Relaxed structures from a DFT study of interstitial W inside the layer in free-standing monolayer 2H-WTe2

They can include metastable forms and reference structures, such as a clean host or a free molecule. Learned potentials proposed many of the starting structures, and made any amorphous part.

A slab (Te72W37), relaxed in HSE06:
109
Lattice="21.1208 0 0 -10.5604 18.2912 0 0 0 20" pbc="T T F"
Te 17.525 2.076 8.141
Te 1.756 5.226 8.084
Te -6.835 14.103 8.099
Te 6.913 14.158 8.083
Te -8.55 17.131 8.136
Te -5.071 17.159 8.1
Te 7.024 2.014 8.2
Te 10.553 2.04 8.203
Te 14.05 2.038 8.221
Te -1.76 5.122 8.227
Te 5.256 5.074 8.211
Te 8.785 5.078 8.221
Te 12.302 5.091 8.184
Te 15.821 5.105 8.222
Te -3.517 8.129 8.17
Te 3.521 8.149 8.218
Te 7.04 8.129 8.185
Te 10.555 8.144 8.221
Te 14.07 8.131 8.202
Te -0.013 8.17 8.202
Te -5.238 11.121 8.215
Te -1.73 11.163 8.197
Te 1.763 11.177 8.178
Te 5.264 11.168 8.219
Te 8.794 11.202 8.21
Te 12.329 11.2 8.199
Te -3.421 14.17 8.189
Te 0.028 14.209 8.198
Te 3.479 14.218 8.201
Te -1.689 17.267 8.215
Te 1.763 17.273 8.171
Te 5.246 17.255 8.228
Te 3.433 1.978 8.302
Te -0.08 2.094 8.253
Te 10.563 14.327 8.302
Te 8.708 17.314 8.251
W 10.614 0.004 10
W 17.495 0.135 10
W 1.482 0.774 10
W 5.283 3.041 10
W 8.775 3.022 10
W 12.288 3.083 10
W 15.829 3.055 10
W 19.19 3.075 10
W 1.646 3.407 10
W 3.483 6.099 10
W 7.014 6.116 10
W 10.564 6.095 10
W 14.034 6.108 10
W -3.527 6.157 10
W 0.062 6.156 10
W -1.787 9.148 10
W 5.302 9.133 10
W 15.864 9.098 10
W 1.746 9.182 10
W 8.771 9.159 10
W 12.331 9.18 10
W -6.994 12.173 10
W -3.473 12.167 10
W 0.029 12.178 10
W 3.482 12.189 10
W 7.021 12.226 10
W 10.569 12.194 10
W -8.39 15.075 10
W -5.166 15.177 10
W -1.712 15.216 10
W 5.261 15.16 10
W 8.433 15.163 10
W 1.745 15.266 10
W 10.632 16.619 9.999
W -6.69 18.019 10
W -3.478 18.261 10
W 3.465 18.269 10
Te 3.433 1.977 11.698
Te -0.08 2.095 11.747
Te 10.563 14.327 11.697
Te 8.709 17.314 11.748
Te 7.024 2.014 11.801
Te 10.554 2.04 11.798
Te 14.05 2.038 11.779
Te -1.76 5.122 11.772
Te 5.256 5.074 11.79
Te 8.785 5.078 11.779
Te 12.302 5.092 11.816
Te 15.821 5.105 11.778
Te -3.517 8.129 11.829
Te 3.521 8.149 11.781
Te 7.041 8.129 11.815
Te 10.555 8.144 11.779
Te 14.07 8.131 11.798
Te -0.013 8.17 11.798
Te -5.238 11.121 11.785
Te -1.73 11.163 11.802
Te 1.763 11.177 11.822
Te 5.264 11.168 11.781
Te 8.794 11.202 11.789
Te 12.328 11.2 11.801
Te -3.421 14.169 11.811
Te 0.028 14.209 11.802
Te 3.479 14.218 11.798
Te -1.689 17.267 11.786
Te 1.763 17.272 11.829
Te 5.246 17.255 11.772
Te 17.525 2.076 11.859
Te 1.756 5.227 11.917
Te -6.836 14.103 11.901
Te 6.913 14.158 11.916
Te -8.551 17.131 11.864
Te -5.071 17.159 11.901

A slab (Te72W37, net moment 2 μB), relaxed in HSE06:
109
Lattice="21.1208 0 0 -10.5604 18.2912 0 0 0 20" pbc="T T F"
Te -1.752 5.203 8.132
Te 1.762 5.261 8.094
Te -6.857 14.115 8.101
Te 6.885 14.135 8.094
Te -8.582 17.149 8.138
Te -5.092 17.172 8.101
Te 5.179 17.207 8.132
Te 7.026 2.018 8.209
Te 10.557 2.043 8.192
Te 14.071 2.022 8.206
Te -0.053 2.165 8.23
Te 5.257 5.081 8.209
Te 8.791 5.078 8.214
Te 12.322 5.08 8.209
Te 15.845 5.095 8.206
Te -3.525 8.14 8.199
Te 7.045 8.127 8.194
Te 10.559 8.139 8.215
Te 14.07 8.128 8.192
Te -0.006 8.188 8.208
Te 3.527 8.163 8.206
Te -5.246 11.133 8.208
Te -1.739 11.176 8.185
Te 1.75 11.184 8.183
Te 5.255 11.156 8.206
Te 8.79 11.198 8.208
Te 12.326 11.198 8.208
Te -3.436 14.178 8.201
Te 0.013 14.21 8.186
Te 3.467 14.203 8.207
Te -1.704 17.268 8.207
Te 1.749 17.275 8.199
Te 8.66 17.254 8.229
Te 3.429 1.991 8.302
Te 17.613 2.025 8.282
Te 10.55 14.324 8.303
W 10.58 0.021 10
W 1.453 0.799 10
W 8.792 3.03 10
W 12.306 3.04 10
W 5.276 3.05 10
W 15.798 3.073 10
W -1.783 3.3 10
W 1.667 3.432 10
W -3.497 6.123 10
W 3.495 6.132 10
W 7.022 6.105 10
W 10.558 6.097 10
W 14.081 6.114 10
W 0.022 6.161 10
W 5.295 9.137 10
W 15.832 9.118 10
W -1.776 9.178 10
W 1.762 9.188 10
W 8.784 9.159 10
W 12.333 9.163 10
W -6.991 12.184 10
W -3.478 12.16 10
W 0.007 12.19 10
W 3.485 12.173 10
W 6.998 12.199 10
W 10.558 12.196 10
W -8.42 15.093 10
W 8.422 15.133 10
W -5.191 15.191 10
W -1.71 15.225 10
W 1.726 15.241 10
W 5.235 15.191 10
W 10.596 16.631 9.999
W -6.721 18.036 10
W 6.813 18.185 10
W -3.486 18.253 10
W 3.51 18.258 10
Te 3.429 1.991 11.697
Te 17.613 2.025 11.718
Te 10.55 14.324 11.698
Te 7.025 2.018 11.791
Te 10.557 2.043 11.808
Te 14.071 2.022 11.794
Te -0.053 2.166 11.769
Te 5.257 5.081 11.791
Te 8.791 5.077 11.786
Te 12.322 5.08 11.791
Te 15.845 5.095 11.794
Te -3.525 8.14 11.801
Te 7.045 8.127 11.807
Te 10.559 8.139 11.785
Te 14.07 8.128 11.808
Te -0.006 8.188 11.792
Te 3.526 8.163 11.795
Te -5.246 11.133 11.792
Te -1.739 11.176 11.815
Te 1.75 11.184 11.817
Te 5.255 11.156 11.794
Te 8.79 11.198 11.792
Te 12.326 11.198 11.792
Te -3.436 14.178 11.799
Te 0.013 14.21 11.814
Te 3.467 14.203 11.793
Te -1.704 17.268 11.793
Te 1.749 17.275 11.801
Te 8.661 17.255 11.771
Te -1.752 5.203 11.868
Te 1.762 5.261 11.906
Te -6.857 14.115 11.899
Te 6.885 14.135 11.906
Te -8.583 17.149 11.861
Te -5.092 17.171 11.898
Te 5.18 17.207 11.868

A slab (Te72W37, charge -1, net moment 1 μB), relaxed in r2SCAN+rVV10:
109
Lattice="21.2283 0 0 -10.6142 18.3843 0 0 0 20" pbc="T T F"
Te 1.756 5.244 8.082
Te -6.88 14.184 8.092
Te 6.927 14.235 8.078
Te -8.615 17.223 8.135
Te -5.113 17.268 8.08
Te 7.051 2.027 8.203
Te -0.094 2.1 8.247
Te 10.595 2.057 8.194
Te 14.112 2.052 8.225
Te 17.61 2.082 8.154
Te 5.272 5.097 8.203
Te 8.821 5.113 8.223
Te 12.356 5.127 8.19
Te 15.894 5.134 8.211
Te -1.778 5.151 8.219
Te -3.542 8.173 8.181
Te -0.021 8.204 8.196
Te 3.527 8.186 8.22
Te 7.067 8.175 8.189
Te 10.599 8.205 8.211
Te 14.133 8.184 8.204
Te -5.258 11.181 8.191
Te -1.738 11.219 8.188
Te 1.758 11.231 8.18
Te 5.272 11.221 8.201
Te 8.816 11.277 8.218
Te 12.395 11.287 8.224
Te -3.461 14.245 8.219
Te 0.016 14.278 8.182
Te 3.487 14.291 8.216
Te 5.245 17.346 8.202
Te -1.713 17.355 8.212
Te 1.753 17.363 8.176
Te 3.441 1.99 8.3
Te 10.603 14.421 8.291
Te 8.72 17.392 8.261
W 10.646 0.017 10
W 17.531 0.109 10
W 1.477 0.776 10
W 8.82 3.043 10
W 5.295 3.06 10
W 12.333 3.099 10
W 15.902 3.085 10
W 19.294 3.106 10
W 1.641 3.417 10
W 3.492 6.122 10
W 7.033 6.144 10
W 14.111 6.144 10
W -3.556 6.179 10
W 0.052 6.181 10
W 10.606 6.15 10
W -5.294 9.167 10
W -1.791 9.199 10
W 1.738 9.221 10
W 5.315 9.19 10
W 8.81 9.209 10
W 12.381 9.226 10
W -3.495 12.19 10
W 0.016 12.248 10
W 3.497 12.232 10
W -6.967 12.258 10
W 6.999 12.3 10
W 10.594 12.292 10
W -8.451 15.151 10
W 8.469 15.214 10
W -5.233 15.303 10
W -1.708 15.296 10
W 1.723 15.339 10
W 5.285 15.269 10
W 10.671 16.712 10
W -6.731 18.118 10
W -3.512 18.347 10
W 3.478 18.356 10
Te 3.441 1.99 11.701
Te 10.603 14.421 11.709
Te 8.72 17.392 11.739
Te 7.051 2.027 11.797
Te -0.094 2.1 11.753
Te 10.595 2.057 11.806
Te 14.112 2.052 11.775
Te 17.61 2.082 11.847
Te 5.272 5.097 11.797
Te 8.821 5.114 11.778
Te 12.356 5.127 11.81
Te 15.894 5.134 11.789
Te -1.778 5.151 11.781
Te -3.542 8.173 11.82
Te -0.021 8.204 11.804
Te 3.527 8.186 11.78
Te 7.066 8.175 11.811
Te 10.599 8.205 11.789
Te 14.133 8.184 11.797
Te -5.258 11.181 11.81
Te -1.738 11.219 11.813
Te 1.759 11.231 11.82
Te 5.272 11.221 11.799
Te 8.816 11.277 11.783
Te 12.395 11.287 11.776
Te -3.461 14.245 11.782
Te 0.016 14.278 11.819
Te 3.487 14.291 11.784
Te 5.245 17.346 11.798
Te -1.713 17.355 11.789
Te 1.753 17.363 11.824
Te 1.756 5.244 11.918
Te -6.88 14.184 11.909
Te 6.927 14.235 11.922
Te -8.615 17.223 11.865
Te -5.113 17.268 11.92

A slab (Te72W37, charge -1, net moment 1 μB), relaxed in r2SCAN+rVV10:
109
Lattice="21.2283 0 0 -10.6142 18.3843 0 0 0 20" pbc="T T F"
Te -1.759 5.295 7.999
Te -8.673 17.27 8.015
Te 5.142 17.268 8.026
Te 3.564 2.005 8.226
Te 7.088 2.046 8.198
Te 10.61 2.046 8.196
Te 14.137 2.012 8.226
Te 5.302 5.106 8.2
Te 8.848 5.112 8.211
Te 12.392 5.107 8.203
Te 1.759 5.161 8.201
Te 15.932 5.156 8.195
Te -3.557 8.208 8.245
Te 0.019 8.217 8.224
Te 3.552 8.184 8.2
Te 7.082 8.171 8.205
Te 10.614 8.171 8.2
Te 14.145 8.183 8.2
Te -5.288 11.248 8.161
Te 1.759 11.246 8.179
Te 5.307 11.228 8.193
Te 8.849 11.241 8.208
Te 12.391 11.225 8.195
Te -1.768 11.257 8.191
Te -7.044 14.262 8.237
Te -3.518 14.287 8.193
Te -0.013 14.29 8.191
Te 3.506 14.263 8.222
Te 7.044 14.295 8.215
Te 10.655 14.289 8.205
Te -5.25 17.347 8.204
Te 1.719 17.349 8.207
Te 8.848 17.315 8.244
Te -1.766 17.352 8.192
Te 0.064 2.078 8.255
Te 17.642 2.075 8.252
W 7.112 0.003 10
W 10.584 0.005 10
W 19.467 1.028 10
W 1.853 3.145 10
W 5.335 3.066 10
W 8.85 3.061 10
W 12.363 3.063 10
W 15.857 3.144 10
W -1.761 3.572 10
W -3.447 6.108 10
W -0.087 6.144 10
W 7.065 6.127 10
W 10.628 6.132 10
W 14.152 6.15 10
W 3.546 6.152 10
W -1.758 9.248 10
W 1.805 9.241 10
W 5.316 9.201 10
W 8.851 9.195 10
W 12.376 9.194 10
W 15.876 9.265 10
W 3.523 12.209 10
W 7.058 12.244 10
W 10.64 12.245 10
W 14.187 12.188 10
W -3.543 12.251 10
W 0.001 12.26 10
W 8.858 15.24 10
W -5.253 15.311 10
W -1.764 15.313 10
W 1.727 15.305 10
W -8.801 15.39 10
W 5.249 15.379 10
W -10.187 18.129 10
W 6.663 18.137 10
W -7.078 18.268 10
W 3.544 18.279 10
Te 0.064 2.078 11.745
Te 17.642 2.074 11.748
Te 3.564 2.005 11.774
Te 7.088 2.046 11.802
Te 10.61 2.046 11.804
Te 14.137 2.011 11.774
Te 5.302 5.106 11.8
Te 8.848 5.112 11.789
Te 12.392 5.107 11.797
Te 1.759 5.161 11.799
Te 15.932 5.156 11.805
Te -3.557 8.208 11.755
Te 0.019 8.217 11.776
Te 3.552 8.184 11.8
Te 7.082 8.171 11.795
Te 10.614 8.171 11.8
Te 14.145 8.183 11.8
Te -5.288 11.248 11.839
Te 1.759 11.246 11.82
Te 5.307 11.228 11.807
Te 8.849 11.241 11.792
Te 12.391 11.225 11.805
Te -1.768 11.257 11.809
Te -7.044 14.261 11.763
Te -3.518 14.287 11.806
Te -0.013 14.29 11.809
Te 3.506 14.263 11.777
Te 7.044 14.295 11.786
Te 10.656 14.289 11.795
Te -5.25 17.347 11.795
Te 1.719 17.348 11.793
Te 8.848 17.315 11.756
Te -1.766 17.352 11.808
Te -1.759 5.295 12.001
Te -8.673 17.27 11.985
Te 5.142 17.268 11.974

A slab (Te72W37, charge -1, net moment 3 μB), relaxed in r2SCAN+rVV10:
109
Lattice="21.2283 0 0 -10.6142 18.3843 0 0 0 20" pbc="T T F"
Te -1.784 5.306 8.043
Te -8.648 17.258 7.991
Te 5.133 17.286 8.044
Te 3.585 2.002 8.194
Te 7.1 2.05 8.206
Te 10.611 2.049 8.19
Te 14.137 2.031 8.205
Te 0.042 2.11 8.25
Te 1.747 5.147 8.246
Te 5.305 5.103 8.203
Te 8.849 5.114 8.2
Te 12.389 5.111 8.22
Te 15.93 5.137 8.205
Te -3.547 8.223 8.23
Te 0.02 8.233 8.189
Te 3.549 8.181 8.192
Te 7.083 8.174 8.219
Te 10.616 8.175 8.2
Te 14.151 8.182 8.191
Te -5.282 11.239 8.176
Te 1.769 11.242 8.206
Te 5.309 11.23 8.192
Te 8.853 11.249 8.203
Te 12.395 11.222 8.206
Te -1.762 11.254 8.193
Te -7.03 14.257 8.226
Te -3.509 14.289 8.195
Te -0.006 14.294 8.193
Te 3.5 14.261 8.19
Te 7.035 14.307 8.245
Te 10.678 14.291 8.195
Te -5.24 17.354 8.222
Te -1.753 17.351 8.177
Te 1.726 17.354 8.23
Te 17.675 2.057 8.256
Te 8.81 17.303 8.251
W 7.151 0.002 10.001
W 10.568 0.017 10.001
W 19.536 0.985 10.004
W 12.37 3.045 10.002
W 1.888 3.07 10.002
W 5.326 3.055 10.001
W 8.868 3.076 10.001
W 15.859 3.108 10.003
W -1.739 3.548 10.003
W 7.075 6.115 10.001
W 10.608 6.139 10.001
W -3.496 6.151 10.002
W -0.104 6.218 10.002
W 3.561 6.163 10.001
W 14.168 6.16 10.002
W -1.736 9.237 10.001
W 1.789 9.206 10.001
W 5.298 9.204 10.001
W 8.862 9.21 10.001
W 12.391 9.179 10.001
W 15.89 9.235 10.001
W -7.034 12.199 10.001
W 3.542 12.242 10.001
W 7.062 12.229 10.002
W -3.53 12.252 10.001
W -0.006 12.267 10.001
W 10.638 12.256 10.001
W 8.903 15.224 10.002
W -5.252 15.298 10
W -1.755 15.325 10.001
W 1.753 15.279 10.001
W -8.776 15.371 10
W 5.184 15.375 10.002
W -10.095 18.103 9.999
W 6.678 18.125 10.003
W -7.073 18.31 10
W 3.545 18.347 10.002
Te 17.674 2.057 11.75
Te 3.586 2.001 11.808
Te 7.1 2.049 11.796
Te 10.611 2.049 11.812
Te 14.136 2.031 11.799
Te 0.041 2.112 11.755
Te 1.748 5.147 11.757
Te 5.305 5.103 11.799
Te 8.848 5.114 11.802
Te 12.388 5.111 11.783
Te 15.93 5.138 11.8
Te -3.547 8.224 11.773
Te 0.02 8.233 11.813
Te 3.549 8.181 11.81
Te 7.083 8.174 11.784
Te 10.616 8.175 11.802
Te 14.151 8.182 11.812
Te -5.282 11.239 11.826
Te 1.769 11.242 11.797
Te 5.309 11.23 11.811
Te 8.854 11.249 11.799
Te 12.395 11.222 11.797
Te -1.762 11.254 11.809
Te -7.03 14.257 11.776
Te -3.509 14.289 11.806
Te -0.007 14.294 11.81
Te 3.5 14.26 11.813
Te 7.035 14.307 11.759
Te 10.679 14.291 11.808
Te 8.809 17.303 11.755
Te -5.24 17.354 11.778
Te -1.754 17.35 11.825
Te 1.725 17.354 11.774
Te -1.784 5.307 11.961
Te -8.649 17.258 12.009
Te 5.131 17.286 11.961

A slab (Te72W37, charge -1, net moment 1 μB), relaxed in HSE06:
109
Lattice="21.1208 0 0 -10.5604 18.2912 0 0 0 20" pbc="T T F"
Te 1.754 5.218 8.086
Te -6.817 14.106 8.097
Te 6.888 14.157 8.081
Te -8.542 17.121 8.15
Te -5.063 17.17 8.088
Te 7.028 2.017 8.206
Te 10.552 2.047 8.196
Te 14.046 2.042 8.232
Te 17.52 2.074 8.15
Te -1.759 5.118 8.228
Te 5.254 5.07 8.205
Te 8.787 5.09 8.227
Te 12.301 5.106 8.193
Te 15.82 5.11 8.212
Te -3.513 8.126 8.183
Te 3.516 8.142 8.226
Te 7.038 8.133 8.193
Te 14.071 8.144 8.208
Te -0.012 8.161 8.194
Te 10.554 8.168 8.21
Te -5.21 11.114 8.184
Te -1.718 11.156 8.196
Te 1.756 11.17 8.181
Te 5.244 11.159 8.199
Te 8.766 11.218 8.22
Te 12.348 11.238 8.24
Te -3.421 14.163 8.215
Te 0.027 14.204 8.184
Te 3.473 14.214 8.22
Te -1.687 17.266 8.217
Te 1.754 17.274 8.176
Te 5.226 17.258 8.206
Te 3.433 1.975 8.305
Te -0.086 2.08 8.257
Te 10.556 14.35 8.295
Te 8.679 17.297 8.275
W 10.609 0.017 10.001
W 17.444 0.121 10
W 1.488 0.767 10
W 5.281 3.046 10.001
W 8.785 3.027 10.001
W 12.275 3.087 10.001
W 15.829 3.073 10.001
W 19.194 3.076 10
W 1.639 3.4 10.001
W -3.533 6.144 10.001
W 3.486 6.086 10.001
W 7.003 6.112 10.001
W 10.561 6.127 10.001
W 14.049 6.113 10.001
W 0.063 6.156 10.001
W -5.254 9.121 10.001
W -1.768 9.143 10.001
W 5.294 9.144 10
W 1.731 9.173 10
W 8.774 9.16 10
W 12.325 9.176 10
W -3.469 12.124 10.001
W -6.886 12.194 10
W 0.029 12.186 10
W 3.484 12.162 10
W 6.95 12.232 10
W 10.53 12.226 10
W -8.388 15.056 10
W 8.428 15.122 10
W -5.172 15.212 10
W -1.689 15.213 10.001
W 5.259 15.19 10
W 1.721 15.262 10
W 10.63 16.617 10
W -6.671 18.022 10.001
W -3.475 18.257 10.001
W 3.466 18.259 10.001
Te 3.432 1.975 11.697
Te -0.086 2.08 11.743
Te 10.555 14.351 11.705
Te 8.679 17.297 11.725
Te 7.028 2.017 11.795
Te 10.552 2.047 11.805
Te 14.046 2.042 11.769
Te -1.759 5.118 11.773
Te 5.254 5.07 11.796
Te 8.787 5.09 11.774
Te 12.301 5.106 11.808
Te 15.82 5.109 11.79
Te -3.513 8.126 11.818
Te 3.516 8.142 11.775
Te 7.038 8.133 11.808
Te 14.071 8.144 11.793
Te -0.012 8.161 11.808
Te 10.554 8.168 11.79
Te -5.21 11.114 11.817
Te -1.718 11.156 11.805
Te 1.756 11.17 11.82
Te 5.244 11.159 11.802
Te 8.767 11.218 11.781
Te 12.348 11.238 11.76
Te -3.421 14.163 11.786
Te 0.027 14.204 11.817
Te 3.473 14.214 11.78
Te -1.687 17.265 11.784
Te 1.754 17.274 11.826
Te 5.226 17.257 11.794
Te 17.52 2.073 11.851
Te 1.754 5.218 11.915
Te -6.817 14.106 11.904
Te 6.888 14.157 11.919
Te -8.544 17.12 11.85
Te -5.063 17.17 11.914

A slab (Te72W37, charge -2), relaxed in r2SCAN+rVV10:
109
Lattice="21.2283 0 0 -10.6142 18.3843 0 0 0 20" pbc="T T F"
Te 1.756 5.26 8.084
Te -6.908 14.174 8.06
Te 6.936 14.229 8.084
Te -8.62 17.23 8.146
Te -5.117 17.274 8.062
Te 7.041 1.998 8.231
Te 10.594 2.048 8.193
Te 14.115 2.043 8.217
Te 17.624 2.078 8.181
Te 5.266 5.093 8.207
Te 8.816 5.101 8.213
Te 12.357 5.118 8.201
Te 15.9 5.134 8.218
Te -1.78 5.172 8.186
Te -3.542 8.187 8.196
Te -0.016 8.207 8.21
Te 3.536 8.193 8.204
Te 7.072 8.17 8.198
Te 10.602 8.194 8.214
Te 14.135 8.181 8.192
Te -5.256 11.191 8.187
Te -1.73 11.225 8.161
Te 1.763 11.235 8.193
Te 5.284 11.221 8.205
Te 8.834 11.272 8.206
Te 12.402 11.281 8.23
Te 0.025 14.266 8.163
Te 3.496 14.29 8.208
Te -1.707 17.336 8.185
Te 5.243 17.334 8.187
Te 1.751 17.354 8.197
Te 3.427 1.992 8.29
Te -0.092 2.132 8.262
Te -3.478 14.262 8.276
Te 10.601 14.416 8.29
Te 8.72 17.394 8.262
W 10.617 0.01 10
W 17.516 0.072 10
W 1.477 0.78 10
W 8.831 3.045 10
W 5.263 3.056 10
W 12.34 3.077 10
W 15.891 3.078 10
W 19.307 3.176 10
W 1.669 3.43 10
W 7.041 6.132 10
W 10.592 6.137 10
W -3.533 6.177 10
W 0.029 6.167 10
W 3.485 6.153 10
W 14.115 6.155 10
W -1.782 9.234 10
W 1.764 9.215 10
W 5.31 9.186 10
W 8.822 9.216 10
W 12.39 9.208 10
W 15.911 9.179 10
W -3.473 12.149 10
W 3.512 12.247 10
W -6.959 12.269 10
W -0.001 12.253 10
W 7.028 12.284 10
W 10.596 12.292 10
W -8.456 15.125 10
W 8.475 15.22 10
W -5.33 15.328 10
W -1.646 15.315 10
W 1.726 15.305 10
W 5.285 15.269 10
W 10.675 16.71 10
W -6.716 18.142 10
W -3.49 18.27 10
W 3.496 18.353 10
Te 3.427 1.992 11.71
Te -0.092 2.132 11.738
Te -3.478 14.262 11.723
Te 10.601 14.416 11.71
Te 8.72 17.394 11.739
Te 7.041 1.998 11.769
Te 10.594 2.048 11.807
Te 14.115 2.043 11.783
Te 17.624 2.078 11.82
Te 5.266 5.093 11.793
Te 8.816 5.101 11.787
Te 12.357 5.118 11.799
Te 15.9 5.134 11.781
Te -1.78 5.172 11.814
Te -3.542 8.187 11.803
Te -0.016 8.207 11.79
Te 3.536 8.193 11.796
Te 7.072 8.17 11.802
Te 10.602 8.194 11.786
Te 14.135 8.181 11.807
Te -5.256 11.191 11.812
Te -1.73 11.225 11.838
Te 1.763 11.235 11.806
Te 5.284 11.221 11.795
Te 8.834 11.272 11.794
Te 12.402 11.281 11.77
Te 0.025 14.266 11.837
Te 3.496 14.29 11.792
Te -1.707 17.336 11.815
Te 5.242 17.334 11.813
Te 1.751 17.354 11.803
Te 1.756 5.26 11.916
Te -6.908 14.174 11.94
Te 6.935 14.229 11.916
Te -8.62 17.23 11.854
Te -5.117 17.274 11.938

A slab (Te72W37, charge -2), relaxed in r2SCAN+rVV10:
109
Lattice="21.2283 0 0 -10.6142 18.3843 0 0 0 20" pbc="T T F"
Te -1.764 5.223 7.854
Te -8.677 17.286 8.025
Te 5.147 17.287 8.026
Te -5.278 11.254 8.12
Te 1.75 11.254 8.121
Te 7.084 2.047 8.2
Te 10.615 2.047 8.2
Te 0.08 2.067 8.235
Te 17.621 2.068 8.236
Te 5.327 5.104 8.156
Te 8.85 5.122 8.234
Te 12.372 5.103 8.157
Te 1.79 5.194 8.207
Te 15.909 5.192 8.207
Te 3.57 8.186 8.206
Te 7.085 8.179 8.205
Te 10.615 8.179 8.206
Te 14.131 8.184 8.208
Te -1.765 11.224 8.197
Te 5.306 11.241 8.196
Te 8.851 11.242 8.197
Te 12.395 11.24 8.197
Te -7.041 14.264 8.247
Te -3.52 14.277 8.2
Te -0.009 14.276 8.2
Te 3.513 14.264 8.247
Te 7.048 14.301 8.217
Te 10.653 14.3 8.216
Te -5.241 17.345 8.178
Te 1.712 17.346 8.181
Te -1.765 17.353 8.204
Te 3.556 2.019 8.259
Te 14.142 2.02 8.258
Te -3.586 8.148 8.297
Te 0.059 8.148 8.295
Te 8.849 17.354 8.25
W 7.09 0 9.999
W 10.607 0.001 10
W 19.465 1.092 9.998
W 8.849 3.047 10
W 5.35 3.108 9.999
W 12.349 3.107 10
W 1.811 3.182 9.998
W 15.888 3.18 9.999
W -1.764 3.67 10
W -3.366 5.957 10
W -0.165 5.959 9.999
W 3.642 6.144 9.999
W 7.034 6.13 10
W 10.665 6.129 10
W 14.058 6.14 10
W -1.762 9.221 9.999
W 5.327 9.211 9.999
W 8.849 9.21 10
W 12.374 9.211 10
W 1.871 9.327 9.999
W 15.831 9.327 10
W -7.007 12.176 9.999
W -3.557 12.23 9.999
W 0.028 12.23 9.999
W 3.479 12.176 9.999
W 7.074 12.247 9.999
W 10.628 12.247 9.999
W -5.248 15.334 9.999
W -1.764 15.303 9.999
W 1.719 15.332 9.999
W 8.851 15.267 9.998
W -8.807 15.404 9.999
W 5.279 15.405 9.999
W -10.185 18.185 9.998
W -7.045 18.24 9.999
W 3.517 18.244 9.999
W 6.656 18.187 9.999
Te 3.555 2.019 11.738
Te 14.143 2.019 11.74
Te -3.585 8.148 11.702
Te 0.06 8.148 11.703
Te 8.849 17.355 11.746
Te 7.083 2.047 11.799
Te 10.615 2.047 11.8
Te 0.079 2.067 11.761
Te 17.622 2.068 11.761
Te 5.327 5.104 11.843
Te 8.849 5.122 11.766
Te 12.372 5.103 11.843
Te 1.789 5.194 11.79
Te 15.91 5.191 11.792
Te 3.57 8.186 11.792
Te 7.085 8.179 11.794
Te 10.614 8.179 11.794
Te 14.132 8.184 11.791
Te -1.765 11.224 11.801
Te 5.306 11.241 11.802
Te 8.851 11.242 11.801
Te 12.395 11.24 11.802
Te -7.041 14.264 11.751
Te -3.52 14.277 11.798
Te -0.009 14.276 11.798
Te 3.513 14.264 11.751
Te 7.048 14.301 11.78
Te 10.652 14.301 11.781
Te -5.242 17.345 11.82
Te 1.712 17.346 11.818
Te -1.765 17.353 11.794
Te -5.278 11.254 11.878
Te 1.75 11.254 11.877
Te -8.677 17.286 11.972
Te 5.148 17.287 11.972
Te -1.764 5.223 12.146

A slab (Te72W37, charge -2, net moment 2 μB), relaxed in r2SCAN+rVV10:
109
Lattice="21.2283 0 0 -10.6142 18.3843 0 0 0 20" pbc="T T F"
Te 1.757 5.252 8.088
Te -6.873 14.191 8.061
Te 6.943 14.234 8.088
Te -8.649 17.247 8.099
Te -5.114 17.238 8.062
Te 10.583 2.055 8.193
Te 14.113 2.055 8.214
Te 17.62 2.081 8.162
Te 8.797 5.109 8.212
Te 12.343 5.128 8.211
Te 15.89 5.132 8.214
Te -1.779 5.155 8.207
Te 5.255 5.151 8.156
Te -3.549 8.176 8.196
Te -0.02 8.205 8.202
Te 3.519 8.202 8.21
Te 7.06 8.178 8.207
Te 10.586 8.208 8.212
Te 14.124 8.189 8.193
Te -5.253 11.181 8.176
Te -1.735 11.219 8.18
Te 1.759 11.239 8.182
Te 5.268 11.232 8.21
Te 8.778 11.254 8.156
Te -3.445 14.243 8.246
Te 0.029 14.275 8.18
Te 3.497 14.296 8.202
Te -1.697 17.341 8.176
Te 5.259 17.344 8.207
Te 1.758 17.366 8.196
Te 3.468 1.969 8.318
Te 7.008 1.994 8.274
Te -0.073 2.116 8.262
Te 12.389 11.315 8.275
Te 10.641 14.393 8.318
Te 8.744 17.386 8.263
W 10.618 0.013 10
W 17.552 0.103 10
W 1.503 0.768 10
W 8.831 3.058 10
W 12.335 3.077 10
W 15.894 3.078 10
W 19.3 3.13 10
W 5.255 3.201 10
W 1.684 3.421 10
W 7.009 6.131 10
W -3.551 6.168 10
W 0.039 6.176 10
W 3.492 6.152 10
W 10.565 6.154 10
W 14.115 6.16 10
W -1.785 9.212 10
W 1.745 9.23 10
W 5.293 9.198 10
W 8.807 9.245 10
W 12.379 9.204 10
W 15.91 9.18 10
W -3.492 12.161 10
W 0.012 12.247 10
W 10.467 12.229 10
W -6.908 12.303 10
W 3.492 12.255 10
W 7.03 12.281 10
W -8.357 15.216 10
W 8.492 15.212 10
W -5.261 15.291 10
W -1.665 15.325 10
W 1.743 15.321 10
W 5.284 15.259 10
W 10.699 16.695 10
W -6.744 18.011 10
W -3.496 18.213 10
W 3.496 18.374 10
Te 3.468 1.969 11.682
Te 7.008 1.994 11.726
Te -0.073 2.116 11.738
Te 12.389 11.315 11.725
Te 10.641 14.393 11.682
Te 8.744 17.386 11.738
Te 10.583 2.055 11.807
Te 14.113 2.055 11.786
Te 17.62 2.082 11.838
Te 8.797 5.109 11.788
Te 12.342 5.128 11.789
Te 15.89 5.132 11.786
Te -1.779 5.155 11.793
Te 5.255 5.151 11.844
Te -3.549 8.176 11.804
Te -0.02 8.205 11.798
Te 3.519 8.202 11.79
Te 7.06 8.178 11.793
Te 10.586 8.208 11.788
Te 14.124 8.189 11.807
Te -5.253 11.181 11.824
Te -1.735 11.219 11.82
Te 1.759 11.239 11.817
Te 5.268 11.232 11.79
Te 8.778 11.254 11.844
Te -3.445 14.243 11.754
Te 0.029 14.275 11.82
Te 3.497 14.296 11.798
Te -1.697 17.341 11.824
Te 5.259 17.344 11.793
Te 1.758 17.366 11.804
Te 1.757 5.252 11.912
Te -6.873 14.191 11.939
Te 6.943 14.234 11.912
Te -8.649 17.247 11.901
Te -5.114 17.238 11.938
